Relaxed structures from a DFT study of interstitial H in amorphous InGaZnO4 of low density (5.24 g/cm³)

They can include metastable forms and reference structures, such as a clean host or a free molecule. Learned potentials proposed many of the starting structures, and made any amorphous part.

A periodic cell (Ga24HIn24O96Zn24, charge +1), relaxed in HSE06:
169
Lattice="13.1051 0 0 0 13.1051 0 0 0 13.1051" pbc="T T T"
O 0.519 0.511 0.013
Zn 5.031 1.52 0.134
Zn 10.732 4.544 0.137
Ga 9.675 7.664 0.132
O 5.694 12.588 0.055
O 5.169 4.104 0.225
O 1.357 5.442 0.245
O 0.242 10.476 0.221
O 11.412 8.18 0.31
O 9.359 5.906 0.516
Zn 7.523 10.092 0.531
In 2.538 7.114 0.582
O 5.634 9.497 0.614
Ga 4.662 11.072 0.64
O 3.215 1.165 0.72
Zn 12.48 12.098 0.761
O 2.849 11.181 0.895
O 10.779 12.954 0.96
O 6.64 6.666 1.158
O 8.753 8.79 1.229
O 8.03 11.793 1.344
O 6.379 1.922 1.472
O 10.314 3.273 1.643
Ga 0.561 4.405 1.573
O 12.06 5.458 1.756
In 1.564 0.809 1.856
Ga 5.657 3.618 1.888
Ga 8.114 5.922 1.87
Zn 5.488 8.017 1.872
O 1.24 8.198 1.872
O 0.492 2.589 1.95
In 12.474 7.49 2.01
Zn 1.344 10.205 1.955
Ga 9.517 12.546 2.208
O 3.773 7.031 2.272
In 6.53 13.02 2.289
In 8.509 2.617 2.414
O 7.325 4.307 2.373
Zn 11.8 2.173 2.479
O 5.02 11.531 2.533
Zn 9.887 9.332 2.616
O 0.349 12.122 2.571
O 8.411 0.705 3.004
O 1.356 5.025 3.192
O 4.531 3.815 3.309
In 10.761 4.789 3.325
Zn 3.291 5.344 3.402
O 9.138 6.221 3.366
O 11.368 8.462 3.416
O 10.16 11.223 3.416
O 2.606 0.584 3.619
O 11.074 0.867 3.648
O 2.384 10.049 3.643
O 5.543 8.628 3.831
In 3.384 11.834 3.818
In 3.329 8.288 3.928
O 5.66 0.803 4.044
Zn 5.836 10.491 4.096
O 12.086 3.382 4.198
O 9.221 3.479 4.225
In 12.177 12.357 4.183
O 7.318 11.65 4.282
O 8.709 8.916 4.41
Ga 0.505 4.282 4.671
Zn 8.167 4.993 4.739
Ga 8.852 10.757 4.69
O 11.72 5.976 4.844
In 4.872 2.496 4.905
Zn 7.031 7.944 4.926
O 3.358 6.563 4.974
In 10.322 7.547 5.016
Zn 10.439 2.066 5.062
Ga 1.978 1.257 5.213
O 1.909 3.081 5.2
In 7.15 0.383 5.414
O 6.71 6.05 5.404
O 4.381 10.971 5.426
O 0.686 0.075 5.626
Zn 4.817 5.918 5.983
O 9.043 0.876 6.086
O 3.596 1.156 6.105
O 11.509 11.985 6.097
O 6.695 2.43 6.151
O 9.371 5.96 6.186
O 4.302 3.979 6.353
O 0.466 4.695 6.52
O 8.881 10.994 6.473
In 11.276 4.92 6.602
O 10.498 3.055 6.772
Ga 2.4 3.974 6.83
O 10.523 8.663 6.897
O 7.372 8.362 6.95
Zn 9.869 12.542 7.041
Ga 4.673 11.474 7.127
Ga 12.983 12.416 7.096
O 6.143 12.603 7.079
In 8.612 2.57 7.385
In 7.706 6.264 7.405
Ga 8.856 9.41 7.384
Zn 5.737 3.483 7.588
O 2.634 5.475 7.848
O 5.411 6.556 7.829
O 0.385 10.794 7.8
Ga 3.452 1.186 7.92
In 12.251 9.182 7.969
O 7.474 4.261 8.135
O 2.246 2.571 8.195
Zn 0.634 5.879 8.156
Zn 5.636 8.427 8.16
O 0.596 7.793 8.268
O 3.551 12.493 8.29
O 5.077 10.217 8.414
O 11.528 5.648 8.527
O 12.997 0.143 8.747
Ga 6.284 0.348 8.661
O 7.874 1.13 8.744
O 5.062 1.813 8.688
Ga 4.008 5.909 8.941
O 10.363 12.859 8.924
O 8.4 10.07 9.021
O 12.387 2.801 9.085
H 10.932 12.136 9.206
O 8.635 6.666 9.279
Ga 11.519 1.225 9.452
Ga 1.021 3.094 9.509
O 9.837 2.531 9.595
O 4.959 4.439 9.621
Zn 0.834 11.716 9.558
Zn 11.034 4.061 9.68
O 3.492 7.464 9.78
O 11.126 8.988 9.777
Zn 6.622 10.427 9.762
O 1.018 4.886 9.923
Zn 7.144 4.642 10.022
In 10.739 6.939 9.983
In 1.503 8.04 10.117
Zn 4.067 11.753 10.078
O 6.256 8.47 10.221
O 6.051 12.383 10.157
Ga 8.399 1.755 10.407
Ga 5.159 2.785 10.381
O 0.741 10.014 10.537
Ga 7.653 7.378 10.661
In 9.463 10.091 10.724
O 6.97 2.862 10.818
O 2.261 12.293 10.825
O 1.186 2.239 11.114
O 12.888 7.345 11.132
O 11.488 1.038 11.303
O 10.987 5.259 11.259
O 4.351 1.616 11.418
O 6.949 5.89 11.447
In 4.488 8.475 11.42
O 9.165 8.076 11.5
O 4.214 10.523 11.575
O 8.453 0.427 11.674
In 0.053 5.335 11.683
O 7.638 10.692 11.683
O 10.904 11.038 11.736
In 12.275 9.36 11.871
Ga 6.995 12.408 11.865
In 2.46 0.888 11.953
O 2.36 8.488 12.098
Ga 12.793 1.925 12.221
In 2.058 10.602 12.165
Zn 10.274 12.875 12.191
O 4.375 6.839 12.614
O 12.474 3.628 12.811
Ga 5.778 5.736 12.88

A periodic cell (Ga24HIn24O96Zn24, charge -1), relaxed in r2SCAN:
169
Lattice="13.1051 0 0 0 13.1051 0 0 0 13.1051" pbc="T T T"
Zn 10.692 4.537 0.132
Ga 9.713 7.66 0.105
O 5.718 12.614 0.058
Zn 4.985 1.935 0.152
O 5.194 4.091 0.317
O 1.283 5.433 0.305
O 0.294 10.436 0.26
O 11.463 8.127 0.36
O 9.344 5.904 0.533
Zn 7.644 10.144 0.474
In 2.519 7.098 0.622
O 5.717 9.472 0.567
Ga 4.702 11.046 0.569
Zn 12.383 12.043 0.622
O 3.201 1.336 0.752
O 2.89 11.296 0.863
O 10.804 0.109 1.009
O 6.613 6.626 1.184
O 8.75 8.752 1.233
O 8.151 11.876 1.302
O 6.349 2.008 1.589
O 10.201 3.223 1.602
Ga 0.481 4.319 1.6
In 1.516 0.758 1.805
O 12.005 5.399 1.758
O 0.316 2.497 1.923
Ga 8.131 5.978 1.904
Zn 5.507 8.029 1.855
Ga 5.637 3.739 2.043
O 1.302 8.226 2.025
Zn 1.399 10.326 2.002
Zn 11.591 1.848 2.093
In 12.521 7.442 2.059
In 6.492 13.007 2.147
O 3.793 7.001 2.278
Ga 9.556 12.653 2.339
In 8.409 2.614 2.467
O 7.299 4.394 2.546
O 5.114 11.441 2.481
O 0.263 12.12 2.467
Zn 9.899 9.315 2.611
O 8.236 0.695 3.125
O 1.271 5.004 3.202
In 10.765 4.658 3.34
O 4.418 3.804 3.376
O 9.186 6.192 3.394
O 11.382 8.439 3.436
O 10.148 11.181 3.405
Zn 3.198 5.367 3.455
O 2.487 0.617 3.619
O 10.898 0.763 3.558
O 2.53 10.245 3.611
O 5.562 8.573 3.794
In 3.283 8.366 3.861
In 3.666 12.062 3.918
O 5.386 0.565 4.055
Zn 5.918 10.411 4.053
In 12.154 12.297 4.145
O 12.065 3.276 4.283
O 9.207 3.419 4.27
O 7.385 11.554 4.315
O 8.739 8.881 4.424
Ga 0.407 4.321 4.734
Zn 8.116 4.945 4.703
O 11.763 5.89 4.844
Ga 8.931 10.707 4.787
In 4.67 2.356 4.919
Zn 7.035 7.92 4.914
O 3.31 6.636 4.966
In 10.331 7.479 5.007
Zn 10.55 2.04 5.067
Ga 1.756 1.329 5.161
O 1.896 3.164 5.201
In 7.171 0.342 5.282
O 6.677 6.019 5.365
O 0.283 0.387 5.529
O 4.507 10.905 5.451
Zn 4.775 5.929 5.948
O 9.078 0.815 6.033
O 6.637 2.356 5.961
O 11.586 11.671 5.992
O 3.327 1.049 6.135
O 9.359 5.899 6.176
O 4.281 3.977 6.31
O 0.412 4.693 6.606
O 8.934 10.946 6.597
In 11.249 4.903 6.67
O 10.484 3.02 6.83
Ga 2.41 3.999 6.859
O 7.368 8.309 6.892
O 10.519 8.55 6.937
Zn 10.031 12.507 6.974
O 6.283 12.611 7.04
Ga 4.861 11.437 7.135
Ga 12.885 12.615 7.143
In 8.548 2.512 7.262
In 7.665 6.206 7.378
Ga 8.857 9.309 7.431
Zn 5.691 3.359 7.483
O 2.627 5.573 7.789
O 5.395 6.556 7.799
Ga 2.869 0.911 7.935
In 12.215 9.31 7.932
O 0.289 10.944 7.851
O 7.384 4.181 8.049
O 11.387 0.183 8.121
Zn 0.627 5.957 8.154
O 0.555 7.87 8.25
Zn 5.685 8.398 8.184
O 1.162 0.257 8.291
O 2.341 2.732 8.278
O 5.245 10.195 8.438
O 3.844 12.47 8.35
Ga 6.198 0.406 8.616
O 5.024 1.864 8.634
O 11.497 5.723 8.578
O 7.862 1.152 8.742
Ga 3.986 5.948 8.935
O 12.399 2.895 9.2
O 8.379 9.55 9.164
O 8.569 6.503 9.298
Ga 11.311 1.437 9.404
Zn 1.187 11.707 9.392
Ga 1.062 3.188 9.532
H 9.706 12.111 9.639
O 9.807 2.61 9.685
Zn 11.006 4.176 9.739
O 4.931 4.565 9.727
O 3.479 7.522 9.763
O 11.198 9.146 9.824
Zn 6.714 10.373 9.847
O 1.043 4.992 9.947
Zn 7.12 4.747 9.967
In 10.713 7.071 10.016
In 1.488 8.083 10.108
Zn 4.211 11.758 10.145
O 6.132 12.42 10.153
Ga 5.125 2.821 10.253
O 6.22 8.431 10.276
Ga 8.303 1.834 10.41
O 0.816 10.08 10.529
In 9.65 10.557 10.496
Ga 7.724 7.462 10.65
O 6.926 2.974 10.804
O 2.404 12.315 10.843
O 1.238 2.28 11.117
O 12.872 7.395 11.134
O 11.507 0.95 11.195
O 10.963 5.343 11.313
O 4.397 1.716 11.44
O 6.994 5.946 11.474
O 9.279 8.066 11.466
In 4.491 8.433 11.469
O 4.271 10.509 11.629
In 0.015 5.369 11.707
O 7.725 10.766 11.655
O 8.434 0.574 11.753
In 12.265 9.386 11.9
Ga 7.025 12.472 11.861
In 2.532 0.918 11.961
Ga 12.801 1.889 12.114
O 2.364 8.486 12.148
O 10.885 11.028 12.148
In 2.075 10.629 12.172
Zn 10.23 12.943 12.23
O 4.331 6.744 12.609
O 12.403 3.575 12.746
Ga 5.803 5.719 12.852
O 0.515 0.459 13.027

A periodic cell (Ga24HIn24O96Zn24, charge -1), relaxed in HSE06:
169
Lattice="13.1051 0 0 0 13.1051 0 0 0 13.1051" pbc="T T T"
O 5.728 12.59 0.043
Zn 10.692 4.532 0.128
Ga 9.701 7.665 0.099
Zn 4.936 2.018 0.163
O 0.295 10.459 0.229
O 1.289 5.438 0.32
O 11.447 8.138 0.341
O 5.158 4.123 0.366
O 9.347 5.91 0.536
Zn 7.651 10.158 0.469
In 2.504 7.122 0.631
O 5.739 9.493 0.594
Ga 4.714 11.041 0.566
Zn 12.417 12.068 0.639
O 3.189 1.315 0.744
O 2.905 11.239 0.847
O 10.806 0.093 1.004
O 6.605 6.612 1.221
O 8.755 8.759 1.225
O 8.14 11.889 1.301
O 6.33 2.024 1.585
O 10.197 3.234 1.605
Ga 0.499 4.35 1.638
In 1.511 0.798 1.812
O 12.016 5.41 1.772
O 0.318 2.526 1.915
Ga 8.138 5.97 1.903
Zn 5.503 8.036 1.851
In 12.492 7.459 2.03
O 1.25 8.238 1.962
Zn 1.415 10.311 1.99
Zn 11.589 1.871 2.096
Ga 5.643 3.748 2.074
In 6.487 13.036 2.118
O 3.762 7.058 2.298
Ga 9.55 12.653 2.326
In 8.419 2.623 2.472
O 7.312 4.386 2.541
O 5.112 11.483 2.48
O 0.281 12.141 2.474
Zn 9.887 9.316 2.62
O 8.235 0.709 3.091
O 1.279 5.005 3.241
In 10.771 4.671 3.344
O 4.43 3.823 3.407
O 9.193 6.192 3.388
O 11.37 8.42 3.428
O 10.143 11.188 3.392
O 10.899 0.775 3.548
Zn 3.199 5.405 3.474
O 2.488 0.618 3.614
O 2.551 10.237 3.613
O 5.587 8.604 3.802
In 3.356 8.402 3.914
In 3.66 12.067 3.907
Zn 5.926 10.453 4.037
O 5.394 0.583 4.055
In 12.159 12.327 4.13
O 12.063 3.287 4.269
O 9.213 3.433 4.259
O 7.408 11.566 4.329
O 8.755 8.889 4.437
Zn 8.139 4.968 4.704
Ga 0.393 4.324 4.761
Ga 8.95 10.716 4.789
In 4.686 2.356 4.926
O 11.745 5.885 4.863
Zn 7.049 7.922 4.919
O 3.345 6.672 4.985
In 10.341 7.485 5.011
Zn 10.543 2.058 5.061
Ga 1.761 1.325 5.157
O 1.867 3.158 5.231
In 7.163 0.34 5.277
O 6.685 6.023 5.371
O 4.507 10.933 5.443
O 0.302 0.369 5.524
O 9.062 0.823 6.019
O 6.635 2.346 5.961
Zn 4.788 5.913 5.962
O 11.569 11.705 5.954
O 3.324 1.06 6.132
O 9.356 5.922 6.18
O 4.283 3.96 6.314
O 0.377 4.691 6.621
O 8.948 10.937 6.597
In 11.23 4.915 6.685
O 10.454 3.044 6.825
Ga 2.424 3.961 6.872
O 7.383 8.295 6.898
O 10.531 8.555 6.928
Zn 10.02 12.521 6.968
O 6.284 12.616 7.039
Ga 4.866 11.443 7.132
Ga 12.863 12.595 7.127
In 8.533 2.508 7.243
In 7.664 6.196 7.376
Ga 8.867 9.304 7.424
Zn 5.694 3.346 7.493
O 2.629 5.531 7.794
O 5.39 6.556 7.801
Ga 2.84 0.877 7.918
O 0.229 10.923 7.85
O 7.391 4.174 8.029
In 12.216 9.263 7.954
O 11.384 0.194 8.11
Zn 0.639 5.941 8.154
Zn 5.715 8.398 8.175
O 1.15 0.214 8.273
O 2.331 2.697 8.283
O 0.567 7.852 8.264
O 3.832 12.46 8.338
O 5.255 10.194 8.422
Ga 6.225 0.404 8.615
O 5.057 1.854 8.648
O 11.456 5.727 8.589
O 7.882 1.159 8.737
Ga 3.99 5.934 8.928
O 12.407 2.88 9.207
O 8.384 9.534 9.154
O 8.516 6.46 9.314
Ga 11.318 1.426 9.409
Zn 1.163 11.684 9.386
Ga 1.064 3.177 9.54
H 9.71 12.087 9.588
O 9.83 2.598 9.724
O 4.939 4.552 9.709
Zn 11.023 4.166 9.752
O 3.454 7.482 9.775
O 11.192 9.103 9.828
Zn 6.718 10.359 9.848
Zn 7.13 4.747 9.969
O 1.028 4.975 9.958
In 10.692 7.05 10.042
In 1.478 8.068 10.123
Zn 4.212 11.753 10.137
O 6.133 12.42 10.144
Ga 5.141 2.815 10.252
O 6.209 8.42 10.274
Ga 8.315 1.831 10.409
O 0.82 10.063 10.524
In 9.654 10.548 10.464
Ga 7.696 7.437 10.663
O 6.94 2.971 10.8
O 2.405 12.305 10.849
O 1.247 2.259 11.111
O 11.534 0.921 11.188
O 12.887 7.389 11.16
O 10.977 5.347 11.319
In 4.468 8.416 11.438
O 4.373 1.76 11.452
O 6.958 5.94 11.497
O 9.257 8.025 11.459
O 4.272 10.48 11.606
O 7.737 10.766 11.636
O 8.438 0.558 11.734
In 0.024 5.366 11.72
Ga 7.029 12.463 11.847
In 12.265 9.389 11.898
In 2.535 0.906 11.957
Ga 12.807 1.888 12.102
O 2.362 8.479 12.136
O 10.87 11.002 12.103
In 2.084 10.613 12.16
Zn 10.242 12.924 12.222
O 12.394 3.57 12.711
O 4.337 6.79 12.655
Ga 5.786 5.735 12.882
O 0.524 0.484 13.042

A periodic cell (Ga24HIn24O96Zn24, charge -1), relaxed in r2SCAN:
169
Lattice="13.1051 0 0 0 13.1051 0 0 0 13.1051" pbc="T T T"
Zn 10.703 4.552 0.139
Ga 9.711 7.669 0.14
O 5.727 12.606 0.088
Zn 5.015 1.83 0.231
O 0.247 10.475 0.237
O 1.322 5.465 0.261
O 11.447 8.184 0.328
O 5.168 4.082 0.366
O 9.345 5.913 0.528
Zn 7.566 10.144 0.539
In 2.539 7.127 0.607
O 5.682 9.467 0.582
Ga 4.681 11.053 0.577
O 3.203 1.264 0.666
Zn 12.458 12.119 0.691
O 2.873 11.227 0.884
O 10.804 0 0.964
O 6.627 6.653 1.135
O 8.749 8.78 1.236
O 8.138 11.852 1.313
O 6.36 1.985 1.642
O 10.245 3.264 1.638
Ga 0.519 4.382 1.557
O 12.029 5.46 1.739
In 1.582 0.782 1.803
O 0.444 2.566 1.927
Ga 8.11 5.979 1.894
Zn 5.5 8.016 1.86
In 12.522 7.496 2.034
O 1.296 8.262 1.966
Zn 1.4 10.323 2.011
Ga 5.635 3.705 2.076
In 6.516 12.977 2.211
O 3.79 7.022 2.281
Ga 9.576 12.662 2.284
Zn 11.746 2.085 2.373
In 8.442 2.626 2.471
O 7.303 4.394 2.531
O 5.082 11.448 2.488
O 0.324 12.133 2.502
Zn 9.914 9.356 2.591
O 8.291 0.704 3.096
O 1.306 5.062 3.166
In 10.747 4.761 3.315
O 4.428 3.793 3.413
Zn 3.238 5.374 3.45
O 9.147 6.245 3.383
O 11.38 8.475 3.421
O 10.164 11.213 3.378
O 10.941 0.8 3.545
O 2.505 10.225 3.643
O 2.486 0.626 3.681
O 5.583 8.566 3.798
In 3.318 8.378 3.899
In 3.633 12.043 3.938
O 5.357 0.562 4.094
Zn 5.9 10.412 4.053
O 12.072 3.32 4.178
O 7.346 11.606 4.235
In 12.181 12.33 4.154
O 9.227 3.468 4.263
O 8.724 8.919 4.408
Ga 0.47 4.291 4.652
Zn 8.116 4.968 4.71
Ga 8.9 10.759 4.699
O 11.727 5.953 4.81
Zn 7.053 7.942 4.937
Zn 10.502 2.045 5.044
In 4.606 2.329 4.975
O 3.348 6.635 4.971
In 10.318 7.535 5.011
O 1.934 3.15 5.148
In 7.116 0.335 5.329
Ga 1.768 1.301 5.272
O 6.698 6.051 5.391
O 4.5 10.857 5.435
O 0.236 0.427 5.571
O 9.046 0.845 5.991
O 6.648 2.364 5.963
Zn 4.801 5.924 5.965
O 11.54 11.715 5.983
O 9.375 5.923 6.172
O 3.29 1.045 6.295
O 4.29 3.993 6.319
O 0.426 4.749 6.493
O 8.864 11.024 6.488
In 11.273 4.904 6.603
O 10.514 3.015 6.785
Ga 2.396 4.049 6.808
O 7.405 8.335 6.945
O 10.489 8.622 6.929
Zn 9.98 12.542 6.93
O 6.175 12.576 7.046
Ga 4.742 11.391 7.144
Ga 12.806 12.603 7.178
In 8.582 2.508 7.286
In 7.712 6.228 7.398
Ga 8.849 9.429 7.393
Zn 5.723 3.373 7.464
O 2.648 5.625 7.751
O 5.444 6.506 7.834
O 0.277 10.918 7.807
In 12.205 9.303 7.946
O 2.173 2.812 8.145
O 7.437 4.194 8.057
Zn 0.641 5.953 8.105
Ga 2.752 0.9 8.156
O 0.535 7.856 8.249
Zn 5.671 8.352 8.182
O 11.253 0.036 8.256
O 0.969 0.279 8.348
O 3.556 12.208 8.297
O 5.24 10.133 8.405
O 11.515 5.682 8.525
Ga 6.288 0.376 8.604
O 5.219 1.874 8.619
O 7.994 1.013 8.708
Ga 3.994 5.904 8.94
O 8.426 10.09 9.039
O 12.394 2.883 9.168
O 8.633 6.609 9.295
Zn 1.22 11.677 9.341
Ga 11.345 1.416 9.409
Ga 1.052 3.208 9.516
O 9.81 2.6 9.618
H 3.067 1.187 9.709
Zn 11.011 4.151 9.701
O 4.92 4.496 9.728
O 3.517 7.498 9.761
O 11.137 9.066 9.81
Zn 6.642 10.414 9.79
Zn 7.062 4.658 9.948
O 1.033 5.026 9.91
In 10.76 7.007 9.975
In 1.511 8.046 10.09
Zn 4.121 11.773 10.114
O 6.074 12.415 10.139
Ga 5.158 2.737 10.255
O 6.298 8.43 10.265
Ga 8.347 1.782 10.372
O 0.808 10.032 10.488
Ga 7.681 7.33 10.705
O 6.981 2.905 10.792
In 9.484 10.142 10.753
O 2.326 12.262 10.904
O 12.876 7.381 11.126
O 11.492 1.018 11.225
O 1.203 2.418 11.177
O 10.96 5.319 11.282
In 4.518 8.46 11.448
O 4.535 1.678 11.522
O 6.978 5.828 11.475
O 9.194 8.078 11.504
O 8.468 0.449 11.642
O 4.292 10.525 11.614
In 0.033 5.356 11.686
O 7.633 10.724 11.685
In 2.567 0.995 11.796
In 12.303 9.396 11.848
Ga 6.979 12.457 11.848
O 10.865 11.039 11.909
O 2.377 8.49 12.118
Ga 12.799 1.924 12.176
In 2.056 10.617 12.177
Zn 10.27 12.918 12.21
O 4.353 6.766 12.588
O 12.413 3.625 12.803
Ga 5.77 5.685 12.872
O 0.521 0.505 13.052

A periodic cell (Ga24HIn24O96Zn24, charge -1), relaxed in HSE06:
169
Lattice="13.1051 0 0 0 13.1051 0 0 0 13.1051" pbc="T T T"
Zn 10.713 4.551 0.137
Ga 9.701 7.677 0.13
O 5.723 12.587 0.064
Zn 4.952 1.955 0.236
O 0.25 10.49 0.202
O 1.334 5.475 0.273
O 11.431 8.196 0.304
O 5.133 4.114 0.423
O 9.353 5.922 0.527
Zn 7.556 10.136 0.527
In 2.528 7.155 0.615
O 5.681 9.479 0.599
Ga 4.687 11.054 0.57
O 3.191 1.244 0.674
Zn 12.478 12.129 0.702
O 2.884 11.182 0.864
O 10.779 13.036 0.945
O 6.618 6.633 1.172
O 8.747 8.779 1.229
O 8.089 11.843 1.309
O 6.338 2.005 1.632
O 10.259 3.29 1.647
Ga 0.552 4.427 1.599
In 1.573 0.823 1.817
O 12.05 5.478 1.755
O 0.463 2.612 1.929
Ga 8.123 5.972 1.888
Zn 5.494 8.02 1.858
O 1.25 8.276 1.909
In 12.495 7.524 2.003
Zn 1.415 10.317 2.001
Ga 5.655 3.717 2.115
Ga 9.54 12.627 2.243
In 6.495 13.019 2.173
O 3.762 7.079 2.299
Zn 11.769 2.147 2.413
In 8.475 2.633 2.472
O 7.333 4.381 2.519
O 5.077 11.493 2.484
O 0.336 12.15 2.507
Zn 9.888 9.35 2.608
O 8.296 0.713 3.029
O 1.326 5.076 3.208
In 10.76 4.79 3.323
O 9.155 6.25 3.375
O 11.364 8.457 3.411
O 10.146 11.22 3.364
O 10.961 0.834 3.539
O 4.454 3.822 3.452
Zn 3.253 5.418 3.47
O 2.523 10.219 3.642
O 2.486 0.624 3.68
O 5.611 8.598 3.801
In 3.383 8.417 3.946
In 3.624 12.046 3.924
Zn 5.91 10.455 4.026
O 5.367 0.588 4.093
In 12.183 12.37 4.136
O 12.078 3.356 4.178
O 9.24 3.485 4.252
O 7.366 11.624 4.252
O 8.74 8.93 4.427
Ga 0.476 4.301 4.679
Zn 8.143 4.993 4.708
Ga 8.915 10.774 4.709
O 11.711 5.96 4.836
Zn 7.066 7.943 4.942
Zn 10.487 2.055 5.042
In 4.624 2.335 4.989
O 3.39 6.678 4.989
In 10.332 7.548 5.024
O 1.92 3.145 5.174
In 7.096 0.33 5.333
Ga 1.78 1.296 5.277
O 6.709 6.052 5.397
O 4.501 10.88 5.417
O 0.26 0.41 5.567
O 11.527 11.753 5.942
O 9.021 0.85 5.976
O 6.645 2.356 5.974
Zn 4.814 5.908 5.978
O 9.374 5.941 6.175
O 3.297 1.054 6.298
O 4.292 3.98 6.33
O 0.403 4.743 6.51
O 8.881 11.017 6.496
In 11.258 4.905 6.611
O 10.478 3.031 6.781
Ga 2.406 4.016 6.829
O 10.505 8.628 6.925
Zn 9.976 12.559 6.917
O 7.426 8.318 6.951
O 6.167 12.577 7.047
Ga 4.742 11.382 7.136
Ga 12.794 12.587 7.163
In 8.56 2.503 7.268
In 7.717 6.216 7.397
Ga 8.861 9.423 7.386
Zn 5.725 3.371 7.481
O 2.65 5.592 7.759
O 5.446 6.503 7.837
O 0.222 10.897 7.802
In 12.212 9.257 7.971
Ga 2.741 0.865 8.149
O 7.446 4.19 8.052
Zn 0.649 5.934 8.111
O 11.252 0.045 8.24
O 2.163 2.785 8.158
Zn 5.704 8.347 8.175
O 0.969 0.242 8.329
O 0.549 7.836 8.262
O 3.528 12.16 8.276
O 5.262 10.127 8.381
O 11.482 5.672 8.527
Ga 6.304 0.37 8.602
O 5.242 1.864 8.626
O 8.002 1.024 8.701
Ga 4 5.896 8.932
O 8.429 10.062 9.034
O 12.394 2.861 9.174
O 8.597 6.569 9.313
Zn 1.213 11.653 9.323
Ga 11.343 1.401 9.416
Ga 1.047 3.189 9.524
H 3.114 1.139 9.687
O 9.823 2.583 9.661
Zn 11.024 4.134 9.713
O 4.93 4.486 9.706
O 3.499 7.464 9.775
O 11.129 9.004 9.81
Zn 6.643 10.405 9.788
O 1.014 5.001 9.921
Zn 7.065 4.648 9.957
In 10.724 6.973 9.977
In 1.509 8.033 10.101
Zn 4.114 11.773 10.101
O 6.072 12.414 10.131
Ga 5.156 2.732 10.245
O 6.283 8.416 10.265
Ga 8.347 1.774 10.374
O 0.816 10.015 10.476
Ga 7.654 7.313 10.713
In 9.477 10.103 10.739
O 6.977 2.892 10.791
O 2.324 12.254 10.912
O 11.514 0.988 11.221
O 1.211 2.378 11.166
O 12.907 7.378 11.154
O 10.972 5.328 11.281
In 4.499 8.448 11.427
O 4.478 1.748 11.533
O 6.949 5.822 11.494
O 9.166 8.062 11.499
O 8.464 0.433 11.629
O 4.292 10.502 11.584
In 0.043 5.36 11.697
O 7.641 10.716 11.669
In 2.56 0.971 11.814
In 12.31 9.394 11.838
O 10.866 11.013 11.843
Ga 6.979 12.442 11.84
O 2.384 8.488 12.11
Ga 12.8 1.925 12.164
In 2.062 10.602 12.163
Zn 10.277 12.889 12.185
O 4.358 6.802 12.626
O 12.408 3.625 12.762
Ga 5.755 5.697 12.898
O 0.514 0.534 13.083
